Relaxed structures from a DFT study of gaseous GaCl3(SMe2); name: trichloro(dimethyl sulfide)gallium

They can include metastable forms and fragments. An ion may have rearranged or come apart. Learned potentials proposed many of the starting structures.

The neutral form of GaCl3(SMe2) (2 C, 3 Cl, 1 Ga, 6 H and 1 S atoms, singlet), relaxed in ωB97X-D3(BJ):
13
pbc="F F F"
Ga -1.344 0.681 1.218
Cl -0.52 2.52 0.437
Cl -3.332 0.224 0.542
Cl -0.822 0.257 3.259
C -0.273 -0.408 -1.635
S -0.072 -0.971 0.057
C 1.595 -0.423 0.436
H -0.045 0.664 -1.704
H -1.325 -0.58 -1.901
H 0.38 -0.996 -2.293
H 2.312 -1.009 -0.154
H 1.752 -0.609 1.507
H 1.694 0.651 0.23

The cation of GaCl3(SMe2) (2 C, 3 Cl, 1 Ga, 6 H and 1 S atoms, charge +1, doublet), relaxed in ωB97X-D3(BJ):
13
pbc="F F F"
Ga -2.343 0.185 2.105
Cl -1.866 0.817 0.096
Cl -4.161 0.724 2.946
Cl -0.792 -0.958 2.956
C 0.412 -0.422 -2.098
S 0.425 -0.899 -0.388
C 1.592 0.231 0.321
H 0.262 0.663 -2.188
H -0.396 -0.975 -2.595
H 1.384 -0.705 -2.535
H 2.578 0.033 -0.13
H 1.622 0.043 1.402
H 1.284 1.265 0.108

The anion of GaCl3(SMe2) (2 C, 3 Cl, 1 Ga, 6 H and 1 S atoms, charge -1, doublet), relaxed in ωB97X-D3(BJ):
13
pbc="F F F"
Ga -1.595 -0.681 2.517
Cl -2.007 1.275 1.476
Cl -2.412 -2.31 1.202
Cl 0.643 -0.942 2.567
C -0.134 -0.782 -1.285
S 1.092 0.358 -1.945
C 1.351 1.377 -0.484
H 0.267 -1.343 -0.431
H -0.399 -1.485 -2.088
H -1.037 -0.245 -0.963
H 0.415 1.866 -0.178
H 2.099 2.141 -0.743
H 1.718 0.77 0.355

The neutral form of GaCl2(SMe2) (2 C, 2 Cl, 1 Ga, 6 H and 1 S atoms, doublet), relaxed in ωB97X-D3(BJ):
12
pbc="F F F"
Ga -2.181 0.641 -0.04
Cl -2.062 -1.055 1.367
Cl -2.018 2.576 0.98
C 0.36 -1.157 -1.237
S 0.152 0.587 -0.857
C 1.02 0.696 0.714
H -0.034 -1.764 -0.423
H 1.416 -1.363 -1.404
H -0.198 -1.358 -2.152
H 2.084 0.53 0.546
H 0.851 1.701 1.096
H 0.612 -0.035 1.412

The cation of GaCl2(SMe2) (2 C, 2 Cl, 1 Ga, 6 H and 1 S atoms, charge +1, singlet), relaxed in ωB97X-D3(BJ):
12
pbc="F F F"
Ga -1.779 0.548 0.887
Cl -3.025 -1.101 1.093
Cl -1.589 2.374 1.859
C 0.155 -1.479 -0.72
S -0.231 0.282 -0.796
C 1.24 1.083 -0.122
H 0.497 -1.764 0.274
H 0.924 -1.673 -1.466
H -0.756 -2.017 -0.981
H 2.037 0.961 -0.855
H 1.004 2.14 -0.006
H 1.522 0.645 0.834

The anion of GaCl2(SMe2) (2 C, 2 Cl, 1 Ga, 6 H and 1 S atoms, charge -1, singlet), relaxed in ωB97X-D3(BJ):
12
pbc="F F F"
Ga -2.638 0.586 0.005
Cl -1.833 -1.048 1.622
Cl -1.884 2.549 1.159
C 0.379 -1.229 -1.191
S 0.209 0.552 -1.027
C 1.035 0.789 0.549
H -0.084 -1.715 -0.33
H 1.428 -1.518 -1.282
H -0.155 -1.524 -2.096
H 2.097 0.544 0.47
H 0.903 1.836 0.816
H 0.542 0.177 1.306
